Relaxed surfaces of MoN (P3m1)

Miller indices refer to the conventional cell with roughly a = 5.7 Å, c = 8.5 Å. A slab's termination, or an adsorbate's site, needn't be the most stable one. Unless it was free, the lattice is the bulk crystal's, which may come from another functional.

A (10-10) slab (36 Mo and 36 N atoms), relaxed in r2SCAN with the first 24 atoms held:
72
Lattice="5.6899 0 0 0 8.5628 0 0 0 28.5421" pbc="T T F"
N 1.424 1.369 12.218
N 4.266 1.369 12.218
N 1.423 7.217 12.218
N 4.266 7.217 12.218
Mo 2.845 0 13.037
Mo 0 2.861 13.04
Mo 0 5.686 13.04
Mo 2.845 5.698 12.96
Mo 0 8.562 13.04
Mo 2.845 2.87 13.127
N 1.427 4.31 13.864
N 4.263 4.31 13.864
N 2.845 1.324 14.682
N 0 1.369 14.683
N 0 7.217 14.683
N 2.845 7.164 14.682
Mo 1.42 0 15.505
Mo 4.27 0 15.505
Mo 1.498 2.87 15.46
Mo 4.192 2.87 15.46
Mo 1.353 5.698 15.543
Mo 4.336 5.698 15.543
N 0 4.189 16.325
N 2.845 4.31 16.319
N 1.419 1.385 7.405
N 4.271 1.385 7.405
N 1.428 7.16 7.405
N 4.262 7.16 7.405
Mo 0 8.55 8.061
Mo 2.845 8.561 8.061
Mo 0 2.738 8.239
Mo 2.845 2.734 8.243
Mo 0 5.824 8.241
Mo 2.845 5.818 8.241
N 1.422 4.277 8.722
N 4.268 4.277 8.722
N 0 1.329 9.753
N 2.845 1.343 9.76
N 0 7.214 9.758
N 2.845 7.221 9.754
Mo 1.398 2.87 10.506
Mo 4.292 2.87 10.506
Mo 1.446 5.677 10.536
Mo 4.244 5.677 10.536
Mo 1.423 -0.001 10.571
Mo 4.267 -0.001 10.571
N 2.845 4.23 11.362
N 0 4.281 11.365
N 1.423 1.372 17.158
N 4.266 1.372 17.158
N 1.422 7.213 17.151
N 4.268 7.213 17.151
Mo 0 5.733 17.946
Mo 0 0.014 17.991
Mo 2.845 2.804 18.004
Mo 2.845 5.663 18.035
Mo 2.845 8.542 17.992
Mo 0 2.866 18.071
N 1.419 4.285 18.758
N 4.271 4.285 18.758
N 0 1.364 19.736
N 2.845 1.387 19.727
N 0 7.163 19.658
N 2.845 7.186 19.676
Mo 1.304 2.921 20.349
Mo 4.386 2.921 20.349
Mo 1.421 8.538 20.349
Mo 4.269 8.538 20.349
Mo 1.553 5.643 20.366
Mo 4.137 5.643 20.366
N 0 4.311 21.101
N 2.845 4.261 21.114

A (10-10) slab (36 Mo and 36 N atoms), relaxed in r2SCAN with the first 24 atoms held:
72
Lattice="5.6899 0 0 0 8.5628 0 0 0 28.5442" pbc="T T F"
N 0 1.324 12.218
N 2.845 1.369 12.219
N 0 7.164 12.218
N 2.845 7.217 12.219
Mo 1.425 0 13.04
Mo 4.265 0 13.04
Mo 1.347 2.87 12.995
Mo 4.343 2.87 12.995
Mo 1.492 5.698 13.079
Mo 4.198 5.698 13.079
N 2.845 4.189 13.86
N 0 4.31 13.855
N 1.424 1.369 14.681
N 4.266 1.369 14.681
N 1.423 7.217 14.681
N 4.266 7.217 14.681
Mo 2.845 5.698 15.423
Mo 2.845 0 15.5
Mo 0 2.861 15.503
Mo 0 5.686 15.503
Mo 0 8.562 15.503
Mo 2.845 2.87 15.59
N 1.427 4.31 16.327
N 4.263 4.31 16.327
N 0 1.415 7.431
N 2.845 1.367 7.375
N 0 7.192 7.381
N 2.845 7.154 7.428
Mo 1.422 0.002 8.055
Mo 4.268 0.002 8.055
Mo 1.519 2.743 8.23
Mo 4.171 2.743 8.23
Mo 1.341 5.818 8.237
Mo 4.349 5.818 8.237
N 0 4.232 8.749
N 2.845 4.334 8.747
N 1.422 1.344 9.75
N 4.268 1.344 9.75
N 1.422 7.224 9.753
N 4.267 7.224 9.753
Mo 0 2.894 10.526
Mo 2.845 2.873 10.549
Mo 0 5.699 10.509
Mo 2.845 5.686 10.503
Mo 0 0.002 10.57
Mo 2.845 8.559 10.564
N 1.42 4.307 11.37
N 4.27 4.307 11.37
N 2.845 1.334 17.163
N 0 1.361 17.152
N 0 7.192 17.169
N 2.845 7.166 17.155
Mo 1.429 2.853 18.001
Mo 4.26 2.853 18.001
Mo 1.419 5.722 18.048
Mo 4.271 5.722 18.048
Mo 1.422 8.559 17.999
Mo 4.268 8.559 17.999
N 0 4.265 18.745
N 2.845 4.285 18.741
N 1.421 1.402 19.703
N 4.269 1.402 19.703
N 1.424 7.146 19.791
N 4.266 7.146 19.791
Mo 0 0.018 20.336
Mo 2.845 0.013 20.337
Mo 2.845 2.916 20.325
Mo 0 5.626 20.318
Mo 2.845 5.612 20.337
Mo 0 2.93 20.356
N 1.422 4.259 21.095
N 4.268 4.259 21.095
